Relaxed structures from a DFT study of interstitial H in amorphous InGaZnO4 of low density (5.53 g/cm³)

They can include metastable forms and reference structures, such as a clean host or a free molecule. Learned potentials proposed many of the starting structures, and made any amorphous part.

A periodic cell (Ga24HIn24O96Zn24, charge +1), relaxed in r2SCAN:
169
Lattice="13.1141 0 0 0 13.1141 0 0 0 13.1141" pbc="T T T"
O 5.46 3.252 0.106
Zn 6.445 7.436 0.196
O 11.427 9.46 0.203
In 9.541 6.359 0.392
O 11.799 0.363 0.546
O 11.579 6.05 0.505
Zn 0.274 9.749 0.526
O 7.723 1.836 0.657
O 1.924 2.358 0.704
Zn 1.929 4.254 0.932
O 3.925 8.098 0.875
O 6.052 12.322 0.914
O 8.148 4.825 0.971
O 3.739 5.032 0.961
O 6.404 9.272 1.234
Ga 4.634 9.844 1.173
In 7.621 10.999 1.17
O 2.184 12.492 1.238
Ga 2.56 1.072 1.832
Ga 4.296 6.573 1.792
O 6.131 6.446 1.945
O 9.649 0.634 2.028
O 4.424 1.25 1.979
Zn 4.604 3.329 2.03
In 10.702 9.115 2.183
O 9.415 10.706 2.173
Ga 11.49 0.757 2.328
Zn 12.351 5.936 2.278
O 9.364 7.511 2.281
O 1.123 9.913 2.255
Ga 8.219 1.724 2.483
O 0.853 4.717 2.531
O 12.348 7.85 2.596
O 4.105 10.86 2.631
Ga 2.288 11.284 2.636
O 11.743 2.522 2.831
Ga 7.482 4.75 2.817
In 5.367 12.665 2.934
In 7.297 7.85 3.067
O 8.848 3.312 3.176
O 6.079 3.677 3.216
O 3.25 6.618 3.325
O 6.891 11.25 3.303
O 1.629 1.352 3.35
Zn 0.462 2.85 3.38
O 7.057 0.816 3.547
O 3.314 3.744 3.606
Ga 0.231 9.031 3.578
O 12.256 12.849 3.598
Ga 10.557 3.502 3.836
Ga 2.192 5.17 3.783
O 11.267 5.226 3.909
O 7.966 6.022 4.011
Zn 9.823 6.555 3.954
O 5.429 8.321 4.004
Zn 8.71 11.044 3.992
O 11.683 9.921 4.116
O 1.886 11.613 4.393
O 8.036 9.205 4.55
Ga 4.347 7.083 4.748
Ga 11.473 11.658 4.747
In 5.993 10.124 4.822
In 0.887 0.261 4.981
In 4.849 3.594 5.029
O 0.556 8.372 5.212
Ga 6.754 0.998 5.326
O 4.867 11.854 5.314
O 9.759 11.93 5.294
O 4.959 1.551 5.413
O 0.267 2.257 5.429
O 1.508 5.498 5.453
O 5.149 5.613 5.547
O 10.575 3.29 5.683
O 10.335 7.3 5.689
Zn 11.813 8.524 5.845
Zn 3.006 11.591 5.934
O 3.282 7.778 6.014
O 7.263 2.607 6.096
O 12.573 12.197 6.149
Zn 8.792 8.48 6.153
In 11.3 5.355 6.329
Ga 1.458 7.205 6.329
Zn 1.286 3.737 6.36
O 7.239 12.802 6.546
Zn 3.547 1.283 6.74
O 3.094 3.203 6.76
O 2.085 0.091 6.872
O 5.901 9.722 6.891
In 11.971 2.025 6.957
In 8.972 2.974 7.148
O 12.712 6.644 7.266
O 7.576 7.323 7.274
Zn 4.166 8.861 7.294
In 9.112 12.227 7.337
O 12.694 3.978 7.438
In 5.869 6.019 7.434
O 11.936 9.513 7.492
O 8.847 9.97 7.519
In 5.551 11.864 7.511
O 10.102 1.272 7.595
O 9.607 4.904 7.608
O 3.526 10.689 7.626
Zn 6.13 2.104 7.682
Ga 12.468 11.283 7.723
O 5.481 3.994 8.012
O 1.629 8.042 7.992
O 4.928 0.696 8.222
Ga 8.677 6.268 8.355
O 10.844 11.698 8.502
O 4.785 7.385 8.648
Zn 12.915 8.172 8.611
In 7.147 9.297 8.551
O 12.586 1.01 8.681
Zn 0.117 5.323 8.705
In 3.522 3.706 8.788
Zn 10.372 9.612 8.825
O 7.615 2.615 8.892
O 9.937 7.476 8.921
O 0.723 11.336 8.972
O 2.12 5.203 9.051
In 1.38 0.399 9.183
Ga 2.567 10.789 9.167
O 7.169 5.638 9.274
Zn 2.875 7.465 9.264
O 6.355 11.093 9.314
O 8.629 13.029 9.421
In 10.771 0.392 9.65
O 2.736 1.995 9.694
H 10.339 7.12 9.75
Ga 6.573 3.979 9.828
O 2.979 12.297 10.099
Zn 4.505 0.477 10.163
O 7.132 8.191 10.269
O 12.177 8.828 10.29
O 2.327 9.367 10.274
Ga 8.027 1.57 10.406
Zn 5.736 6.875 10.366
O 4.817 4.042 10.529
O 9.316 9.774 10.526
O 0.034 5.889 10.603
Zn 7.489 11.954 10.612
Zn 0.434 10.07 10.744
Ga 1.804 5.544 10.879
O 6.502 0.629 11.089
O 3.123 6.816 11.1
O 9.732 1.535 11.212
Ga 8.73 8.126 11.162
O 0.752 0.802 11.292
O 7.604 3.366 11.277
O 11.402 12.279 11.306
O 10.113 6.883 11.425
In 2.291 2.091 11.781
In 12.172 7.283 11.911
O 2.44 4.236 12.001
In 10.387 10.641 12.01
O 3.838 0.672 12.095
O 5.671 6.135 12.112
In 2.817 8.559 12.216
Ga 4.488 4.693 12.286
O 0.76 11.205 12.32
Ga 12.884 12.797 12.32
Zn 2.817 12.019 12.384
O 8.652 11.82 12.52
O 0.826 8.189 12.642
O 3.76 10.369 12.744
O 8.247 7.928 12.921
In 9.679 0.557 13.016
Ga 7.325 3.555 13.047
In 5.665 1.001 13.079

A periodic cell (Ga24HIn24O96Zn24, charge +1), relaxed in HSE06:
169
Lattice="13.1141 0 0 0 13.1141 0 0 0 13.1141" pbc="T T T"
O 5.484 3.249 0.104
Zn 6.455 7.446 0.189
O 11.408 9.531 0.239
In 9.546 6.365 0.389
O 11.786 0.37 0.537
O 11.576 6.06 0.495
Zn 0.253 9.773 0.538
O 7.741 1.844 0.658
O 1.938 2.348 0.707
Zn 1.945 4.241 0.937
O 3.887 8.1 0.88
O 6.093 12.362 0.905
O 8.16 4.827 0.976
O 3.756 5.023 0.961
O 6.39 9.298 1.187
Ga 4.618 9.832 1.159
In 7.617 11 1.169
O 2.189 12.493 1.25
Ga 2.559 1.068 1.844
Ga 4.297 6.577 1.778
O 6.128 6.484 1.931
O 9.651 0.63 2.02
O 4.421 1.244 1.983
Zn 4.621 3.321 2.032
In 10.686 9.122 2.183
O 9.383 10.688 2.186
Ga 11.487 0.753 2.321
Zn 12.349 5.939 2.271
O 9.355 7.52 2.277
O 1.121 9.914 2.266
Ga 8.224 1.708 2.482
O 0.865 4.717 2.532
O 12.328 7.859 2.591
O 4.11 10.876 2.605
Ga 2.289 11.28 2.641
O 11.732 2.512 2.842
Ga 7.515 4.723 2.825
In 5.384 12.665 2.891
In 7.296 7.828 3.085
O 8.854 3.293 3.178
O 6.078 3.702 3.226
O 3.271 6.602 3.321
O 6.872 11.25 3.308
O 1.621 1.35 3.355
Zn 0.45 2.844 3.38
O 7.047 0.824 3.546
O 3.316 3.742 3.614
Ga 0.212 9.03 3.573
O 12.244 12.85 3.596
Ga 10.56 3.504 3.845
Ga 2.2 5.17 3.779
O 11.259 5.223 3.885
Zn 9.833 6.56 3.946
O 7.975 6.013 3.999
O 5.435 8.323 4.008
Zn 8.697 11.029 3.999
O 11.676 9.922 4.111
O 1.897 11.628 4.388
O 8.015 9.194 4.553
Ga 4.35 7.085 4.744
Ga 11.471 11.657 4.744
In 5.979 10.125 4.819
In 0.884 0.257 4.981
In 4.843 3.61 5.022
O 0.546 8.352 5.197
Ga 6.772 1 5.329
O 4.87 11.844 5.343
O 9.759 11.917 5.297
O 0.259 2.244 5.441
O 1.525 5.498 5.449
O 4.996 1.598 5.47
O 5.138 5.616 5.562
O 10.58 3.321 5.693
O 10.33 7.289 5.692
Zn 11.815 8.509 5.853
Zn 3.002 11.599 5.944
O 3.283 7.796 5.993
O 7.317 2.586 6.104
O 12.583 12.176 6.136
Zn 8.772 8.462 6.156
Ga 1.471 7.205 6.31
Zn 1.283 3.738 6.36
In 11.281 5.354 6.355
O 7.249 12.795 6.542
Zn 3.546 1.291 6.755
O 3.084 3.204 6.785
O 2.085 0.097 6.856
O 5.902 9.715 6.885
In 11.982 2.038 6.973
In 8.989 2.976 7.168
O 12.691 6.629 7.269
O 7.562 7.298 7.274
Zn 4.165 8.862 7.294
In 9.112 12.222 7.329
O 12.691 3.976 7.44
In 5.856 6.012 7.443
O 11.933 9.515 7.492
O 8.843 9.963 7.524
In 5.553 11.864 7.496
O 10.124 1.293 7.599
O 9.601 4.901 7.631
O 3.522 10.684 7.638
Zn 6.134 2.116 7.665
Ga 12.466 11.282 7.717
O 5.473 3.998 8.019
O 1.631 7.997 7.984
O 4.94 0.689 8.219
Ga 8.662 6.264 8.365
In 7.143 9.305 8.538
O 10.84 11.709 8.479
O 4.779 7.377 8.645
Zn 12.917 8.169 8.592
O 12.587 1.013 8.689
Zn 0.122 5.315 8.71
In 3.524 3.693 8.8
Zn 10.37 9.616 8.825
O 7.612 2.623 8.899
O 9.91 7.471 8.941
O 0.717 11.341 8.961
O 2.123 5.173 9.068
In 1.362 0.398 9.206
Ga 2.551 10.794 9.165
O 7.157 5.634 9.279
Zn 2.874 7.457 9.277
O 6.356 11.095 9.29
O 8.638 13.043 9.405
In 10.769 0.389 9.64
O 2.74 1.983 9.703
Ga 6.575 3.975 9.834
H 10.327 7.111 9.755
Zn 4.465 0.492 10.142
O 2.951 12.302 10.098
O 7.164 8.199 10.244
O 12.196 8.793 10.284
O 2.332 9.369 10.266
Ga 8.041 1.586 10.405
Zn 5.768 6.885 10.356
O 4.826 4.026 10.534
O 9.355 9.773 10.548
O 0.037 5.84 10.624
Zn 7.465 11.99 10.578
Zn 0.443 10.034 10.771
Ga 1.806 5.511 10.885
O 6.524 0.646 11.091
O 3.076 6.817 11.114
O 9.739 1.528 11.21
Ga 8.755 8.129 11.151
O 0.75 0.82 11.302
O 7.619 3.38 11.28
O 11.402 12.284 11.288
O 10.127 6.88 11.426
In 2.297 2.081 11.791
In 12.182 7.252 11.885
O 2.46 4.216 12.004
In 10.382 10.672 12.026
O 3.849 0.674 12.09
O 5.642 6.158 12.104
In 2.795 8.556 12.217
Ga 4.503 4.687 12.286
O 0.746 11.223 12.32
Ga 12.87 12.808 12.308
Zn 2.807 12.014 12.395
O 8.668 11.834 12.545
O 0.796 8.235 12.611
O 3.742 10.356 12.737
O 8.256 7.908 12.9
In 9.674 0.57 13.015
Ga 7.348 3.554 13.049
In 5.675 1.012 13.056

A periodic cell (Ga24HIn24O96Zn24, charge +1), relaxed in r2SCAN:
169
Lattice="13.1141 0 0 0 13.1141 0 0 0 13.1141" pbc="T T T"
Ga 7.225 3.425 0.047
O 5.455 3.018 0.353
O 11.944 0.582 0.476
In 9.461 6.193 0.517
O 7.85 1.702 0.613
O 11.449 5.684 0.611
Zn 0.544 10.216 0.587
O 11.731 10.406 0.561
O 2.094 2.284 0.72
O 3.529 5.345 0.651
Zn 1.938 4.18 0.878
O 5.955 12.224 0.914
O 3.727 8.298 1.026
O 6.501 9.279 0.986
Ga 4.712 9.928 1.049
O 8.126 4.638 1.101
In 7.629 11.085 1.121
O 2.192 12.296 1.272
O 6.122 6.556 1.678
Ga 4.298 6.694 1.657
Ga 2.555 0.902 1.814
O 9.75 0.476 1.963
In 10.764 9.207 1.969
O 4.389 1.062 2.099
Zn 4.673 3.065 2.131
O 9.31 10.604 2.139
O 9.393 7.57 2.156
O 12.434 7.739 2.161
Ga 11.577 0.682 2.278
O 1.254 9.776 2.33
Ga 8.325 1.54 2.426
Zn 12.293 5.744 2.388
O 0.863 4.641 2.498
O 4.22 10.771 2.631
Ga 2.41 11.139 2.719
O 11.735 2.454 2.868
Ga 7.567 4.55 2.931
In 7.33 7.827 2.915
In 5.382 12.592 3.03
O 1.591 1.26 3.295
Zn 0.477 2.772 3.319
O 8.843 3.121 3.251
O 6.029 3.73 3.349
O 3.4 6.515 3.28
O 6.933 11.202 3.292
Ga 0.151 8.857 3.449
O 7.079 0.807 3.531
O 3.335 3.626 3.542
O 12.318 12.748 3.533
Ga 2.286 5.097 3.63
Ga 10.548 3.418 3.861
O 11.165 5.179 3.89
O 7.998 6.012 3.893
Zn 9.827 6.648 3.883
O 5.527 8.286 3.885
O 11.699 9.82 3.858
Zn 8.75 10.937 3.98
O 2.015 11.592 4.43
O 8.071 9.099 4.529
Ga 11.547 11.502 4.644
Ga 4.493 7.057 4.67
In 6.054 10.055 4.793
In 0.902 0.181 4.948
In 4.795 3.6 5.088
O 0.452 8.081 5.075
O 9.848 11.849 5.222
Ga 6.757 1.088 5.299
O 1.702 5.472 5.322
O 4.953 11.814 5.304
O 4.935 1.529 5.363
O 0.28 2.175 5.372
O 10.348 7.275 5.625
O 10.443 3.291 5.71
O 5.131 5.631 5.651
O 3.443 8.065 5.78
Ga 1.812 7.236 5.97
Zn 3.086 11.587 5.974
O 12.669 12.028 6.032
O 7.153 2.701 6.144
Zn 1.345 3.663 6.149
Zn 8.841 8.456 6.17
In 11.022 5.321 6.347
Zn 11.998 8.176 6.295
O 7.336 12.901 6.497
Zn 3.576 1.268 6.744
O 3.125 3.226 6.755
O 2.108 0.09 6.88
In 11.986 2.131 6.916
O 6.043 9.733 6.877
O 12.717 4.14 7.028
In 8.879 2.943 7.226
In 9.218 12.302 7.243
Zn 4.347 8.864 7.305
O 7.675 7.325 7.439
In 5.672 11.903 7.444
In 5.928 6.016 7.506
O 11.917 9.547 7.53
O 8.964 10.013 7.471
O 10.127 1.319 7.562
O 3.577 10.625 7.603
Zn 6.079 2.151 7.75
O 9.422 4.888 7.703
O 11.978 6.664 7.686
Ga 12.56 11.237 7.664
O 1.618 7.15 7.762
Zn 0.45 5.601 7.997
O 4.955 0.672 8.171
O 5.388 4.018 8.187
O 10.955 11.843 8.425
O 12.632 1.148 8.632
Ga 8.659 6.247 8.642
O 4.684 7.381 8.595
In 7.311 9.437 8.572
In 3.39 3.741 8.841
Zn 10.47 9.892 8.836
O 0.788 11.354 8.932
O 7.538 2.691 8.96
In 1.409 0.415 9.147
Ga 2.601 10.795 9.124
O 1.584 4.669 9.213
Zn 2.762 7.457 9.219
O 6.42 11.193 9.268
O 7.023 5.711 9.431
O 8.667 13.091 9.381
Zn 11.737 7.173 9.5
In 10.797 0.492 9.616
O 2.912 1.926 9.707
O 9.783 7.133 9.737
Ga 6.399 4.043 9.966
Zn 4.558 0.443 10.146
O 2.396 9.236 10.104
O 3.035 12.277 10.052
Zn 5.827 7.178 10.259
O 7.204 8.446 10.33
O 12.024 9.059 10.251
Ga 7.989 1.593 10.415
O 9.352 9.917 10.479
O 4.611 4.346 10.643
Zn 7.612 11.953 10.601
Ga 1.155 5.372 10.842
Zn 0.574 9.894 10.805
O 12.702 6.249 10.962
O 2.591 6.609 11.03
O 6.489 0.609 11.074
Ga 8.931 8.134 11.082
H 11.504 8.81 11.052
O 0.741 0.908 11.184
O 9.716 1.659 11.153
O 7.412 3.367 11.359
O 11.308 12.413 11.351
In 2.332 2.095 11.772
Ga 3.866 5.428 11.934
O 4.946 7.04 11.934
O 1.947 4.201 11.997
O 3.828 0.615 12.099
In 3.008 8.471 12.148
In 10.426 10.639 12.098
O 0.895 11.366 12.121
Ga 12.898 12.877 12.22
O 8.132 6.987 12.326
Zn 2.872 11.985 12.272
O 10.524 8.28 12.383
O 0.879 8.603 12.523
O 8.669 11.857 12.484
O 3.879 10.355 12.559
In 12.396 7.314 12.807
In 9.812 0.576 12.913
In 5.648 0.915 13.09
Zn 6.464 7.534 13.09

A periodic cell (Ga24HIn24O96Zn24, charge +1), relaxed in HSE06:
169
Lattice="13.1141 0 0 0 13.1141 0 0 0 13.1141" pbc="T T T"
Ga 7.263 3.41 0.06
O 5.511 2.967 0.402
O 11.912 0.578 0.465
In 9.435 6.188 0.541
O 7.937 1.72 0.614
O 3.56 5.332 0.629
O 11.423 5.707 0.59
Zn 0.509 10.203 0.59
O 11.698 10.413 0.574
O 2.13 2.279 0.714
Zn 1.961 4.172 0.864
O 6.454 9.339 0.9
O 6.02 12.31 0.934
O 3.698 8.273 1.007
Ga 4.67 9.898 1.034
O 8.118 4.639 1.129
In 7.616 11.079 1.103
O 2.176 12.309 1.267
Ga 4.311 6.686 1.637
O 6.134 6.617 1.675
Ga 2.541 0.903 1.83
O 9.75 0.433 1.981
In 10.753 9.196 1.967
O 9.267 10.546 2.121
O 4.357 1.039 2.161
Zn 4.707 3.005 2.179
O 9.387 7.555 2.174
O 12.418 7.745 2.164
Ga 11.568 0.672 2.274
O 1.24 9.787 2.335
Ga 8.344 1.51 2.435
Zn 12.296 5.744 2.358
O 0.879 4.645 2.48
O 4.209 10.785 2.59
Ga 2.4 11.149 2.706
O 11.715 2.44 2.874
Ga 7.585 4.509 2.967
In 7.345 7.778 2.976
In 5.398 12.58 3.009
O 1.552 1.268 3.286
Zn 0.452 2.781 3.307
O 8.853 3.092 3.266
O 3.433 6.492 3.266
O 6.923 11.189 3.295
O 6.023 3.748 3.388
Ga 0.135 8.86 3.444
O 7.072 0.814 3.534
O 12.313 12.748 3.529
O 3.331 3.623 3.563
Ga 2.293 5.098 3.617
O 11.687 9.827 3.842
Ga 10.552 3.418 3.878
O 11.174 5.165 3.852
O 8.016 5.978 3.912
Zn 9.849 6.621 3.896
O 5.546 8.284 3.908
Zn 8.752 10.916 3.963
O 2.037 11.63 4.41
O 8.07 9.085 4.542
Ga 11.547 11.503 4.635
Ga 4.496 7.054 4.666
In 6.065 10.055 4.802
In 0.896 0.186 4.941
In 4.767 3.621 5.105
O 0.451 8.09 5.068
O 9.848 11.835 5.213
Ga 6.781 1.101 5.303
O 1.704 5.479 5.303
O 4.964 11.808 5.318
O 4.975 1.581 5.439
O 0.269 2.171 5.385
O 10.354 7.246 5.646
O 10.457 3.324 5.726
O 5.126 5.638 5.666
O 3.441 8.061 5.761
Ga 1.812 7.242 5.952
Zn 3.087 11.602 5.971
O 12.681 12.014 6.013
Zn 1.345 3.666 6.136
O 7.221 2.685 6.16
Zn 8.84 8.435 6.184
Zn 12.011 8.163 6.31
In 11.02 5.319 6.396
O 7.349 12.896 6.49
Zn 3.573 1.28 6.772
O 3.117 3.238 6.772
O 2.107 0.1 6.865
In 12.001 2.146 6.937
O 6.042 9.733 6.877
O 12.728 4.143 7.042
In 9.225 12.305 7.223
In 8.904 2.947 7.258
Zn 4.339 8.869 7.288
O 7.665 7.294 7.439
In 5.685 11.912 7.431
In 5.915 6.014 7.519
O 11.902 9.559 7.513
O 8.957 10.009 7.475
O 10.15 1.334 7.559
O 3.559 10.617 7.6
Ga 12.555 11.237 7.645
Zn 6.09 2.163 7.732
O 11.992 6.658 7.7
O 1.63 7.159 7.741
O 9.439 4.879 7.753
Zn 0.474 5.606 7.993
O 4.97 0.67 8.176
O 5.38 4.021 8.195
O 10.951 11.858 8.395
O 12.63 1.156 8.648
O 4.678 7.385 8.587
In 7.306 9.45 8.563
Ga 8.643 6.24 8.658
Zn 10.467 9.911 8.834
In 3.393 3.73 8.851
O 0.778 11.364 8.91
O 7.534 2.702 8.973
Ga 2.582 10.792 9.113
In 1.392 0.41 9.159
O 1.626 4.707 9.215
Zn 2.754 7.455 9.219
O 6.424 11.201 9.248
O 7.009 5.707 9.437
O 8.675 13.107 9.362
Zn 11.721 7.154 9.514
In 10.794 0.486 9.61
O 2.888 1.926 9.705
O 9.773 7.128 9.741
Ga 6.401 4.042 9.976
O 3.007 12.274 10.043
Zn 4.534 0.432 10.128
O 2.376 9.238 10.099
Zn 5.831 7.201 10.247
O 12.02 9.05 10.234
O 7.226 8.446 10.302
Ga 8.002 1.603 10.413
O 9.36 9.929 10.489
Zn 7.619 11.97 10.578
O 4.614 4.334 10.653
Ga 1.165 5.363 10.849
Zn 0.558 9.896 10.804
O 12.711 6.23 10.959
O 2.592 6.612 11.046
H 11.487 8.827 11.029
O 6.511 0.613 11.071
O 9.724 1.645 11.15
Ga 8.945 8.146 11.079
O 0.746 0.899 11.197
O 11.313 12.4 11.324
O 7.413 3.371 11.372
In 2.326 2.086 11.772
Ga 3.893 5.451 11.921
O 4.958 7.051 11.922
O 1.93 4.18 11.992
O 3.835 0.614 12.078
In 2.966 8.472 12.145
In 10.419 10.658 12.104
O 0.865 11.363 12.127
Ga 12.877 12.877 12.214
O 8.153 7.02 12.342
Zn 2.843 11.99 12.279
O 10.535 8.308 12.358
O 0.85 8.591 12.523
O 8.681 11.868 12.494
O 3.827 10.344 12.56
In 12.364 7.311 12.768
In 9.792 0.591 12.924
In 5.656 0.92 13.045
Zn 6.474 7.578 13.078

A periodic cell (Ga24HIn24O96Zn24, charge +1), relaxed in r2SCAN:
169
Lattice="13.1141 0 0 0 13.1141 0 0 0 13.1141" pbc="T T T"
Ga 7.221 3.385 0.04
H 8.786 8.826 0.189
O 5.452 2.983 0.335
O 11.83 9.694 0.349
O 11.421 6.13 0.439
O 11.962 0.432 0.509
In 9.37 6.153 0.454
O 7.832 1.652 0.606
Zn 0.647 10.113 0.633
O 2.138 2.265 0.715
O 3.542 5.352 0.663
Zn 1.961 4.165 0.875
O 6.013 12.135 0.897
O 3.876 8.346 1.015
O 6.656 9.244 0.95
Ga 4.864 9.986 1.005
O 8.141 4.572 1.118
In 7.769 11.089 1.12
O 2.264 12.273 1.286
O 6.132 6.511 1.696
Ga 4.305 6.71 1.662
Ga 2.583 0.888 1.829
O 9.76 0.459 1.948
O 4.426 1.033 2.092
Zn 4.676 3.052 2.112
O 9.34 7.531 2.114
In 10.809 9.11 2.089
Zn 12.311 5.822 2.233
O 9.476 10.639 2.153
Ga 11.58 0.669 2.301
Ga 8.333 1.518 2.408
O 0.842 4.648 2.442
O 1.255 9.789 2.43
O 12.415 7.73 2.497
O 4.298 10.743 2.625
Ga 2.485 11.114 2.73
O 11.74 2.442 2.846
In 7.329 7.775 2.933
Ga 7.573 4.511 2.96
In 5.431 12.568 3.023
O 1.592 1.268 3.289
Zn 0.48 2.782 3.304
O 8.839 3.078 3.27
O 3.378 6.548 3.268
O 7.015 11.192 3.267
O 6.018 3.71 3.351
O 7.08 0.806 3.521
O 3.312 3.659 3.503
Ga 2.251 5.13 3.584
Ga 0.171 8.908 3.619
O 12.328 12.788 3.598
O 11.152 5.163 3.679
Ga 10.555 3.432 3.828
Zn 9.86 6.603 3.845
O 8.018 5.973 3.921
O 5.541 8.269 3.902
O 11.698 9.87 3.947
Zn 8.819 10.92 3.984
O 2.094 11.655 4.415
O 8.108 9.08 4.491
Ga 4.464 7.068 4.673
Ga 11.558 11.54 4.699
In 6.09 10.054 4.759
In 0.924 0.193 4.968
In 4.747 3.622 5.07
O 9.854 11.923 5.222
Ga 6.748 1.152 5.273
O 1.655 5.505 5.273
O 0.477 8.24 5.285
O 4.994 11.821 5.271
O 4.923 1.562 5.372
O 0.29 2.196 5.383
O 5.125 5.637 5.635
O 10.384 7.26 5.605
O 10.447 3.369 5.69
O 3.421 8.051 5.799
Ga 1.798 7.218 6.027
Zn 3.118 11.602 5.977
O 7.15 2.752 6.133
Zn 8.83 8.404 6.133
O 12.757 11.909 6.064
Zn 1.329 3.729 6.154
In 10.999 5.351 6.406
Zn 11.986 8.177 6.414
O 7.333 12.982 6.485
O 3.107 3.263 6.75
Zn 3.57 1.305 6.766
O 6.03 9.725 6.834
O 2.118 0.103 6.893
In 11.999 2.18 6.924
O 12.705 4.191 7.037
In 8.874 2.962 7.215
In 9.205 12.376 7.215
Zn 4.345 8.867 7.297
O 8.92 10.038 7.34
In 5.69 11.93 7.402
O 10.148 1.359 7.539
In 5.948 5.996 7.483
O 7.701 7.325 7.457
O 3.584 10.633 7.595
Zn 6.078 2.159 7.738
Ga 12.577 11.188 7.723
O 9.422 4.887 7.76
O 11.887 6.687 7.802
O 1.587 7.083 7.806
O 11.953 9.452 7.807
Zn 0.343 5.615 8.149
O 4.955 0.678 8.164
O 5.385 4.015 8.189
O 10.954 11.858 8.369
O 4.669 7.347 8.547
In 7.3 9.453 8.516
O 12.649 1.155 8.627
Ga 8.675 6.252 8.691
Zn 10.329 9.95 8.742
In 3.377 3.764 8.848
O 7.544 2.672 8.957
O 0.795 11.346 8.987
In 1.435 0.426 9.149
Ga 2.623 10.798 9.128
O 1.534 4.604 9.247
Zn 2.759 7.447 9.216
O 6.459 11.233 9.202
O 8.71 13.097 9.346
O 7.018 5.705 9.424
Zn 11.691 7.518 9.522
In 10.83 0.491 9.604
O 2.933 1.93 9.701
O 9.712 7.225 9.812
Ga 6.411 4.026 9.969
Zn 4.618 0.394 10.146
O 2.428 9.234 10.088
O 3.052 12.281 10.052
Zn 5.755 7.111 10.222
O 6.984 8.529 10.311
O 9.193 9.981 10.29
Ga 8.004 1.563 10.414
Zn 7.74 11.857 10.548
O 4.626 4.334 10.648
O 12.738 6.342 10.843
O 11.935 9.04 10.794
Zn 0.602 9.871 10.834
Ga 1.153 5.395 10.858
O 2.624 6.584 10.998
Ga 8.644 8.181 11.019
O 6.534 0.551 11.073
O 0.773 0.908 11.195
O 9.742 1.609 11.163
O 11.376 12.364 11.323
O 7.43 3.332 11.354
In 2.388 2.09 11.766
Ga 3.845 5.396 11.938
O 4.939 7.014 11.932
In 10.568 10.488 11.856
O 1.969 4.206 12.001
O 3.867 0.592 12.093
In 3.162 8.475 12.118
O 8.004 6.743 12.161
O 0.916 11.334 12.198
Ga 12.955 12.854 12.215
Zn 2.909 11.964 12.3
In 12.377 7.676 12.495
O 4.004 10.38 12.518
O 8.793 11.775 12.451
O 1.124 8.585 12.565
O 9.506 8.744 12.663
In 9.857 0.473 12.892
In 5.686 0.859 13.088
Zn 6.458 7.441 13.095
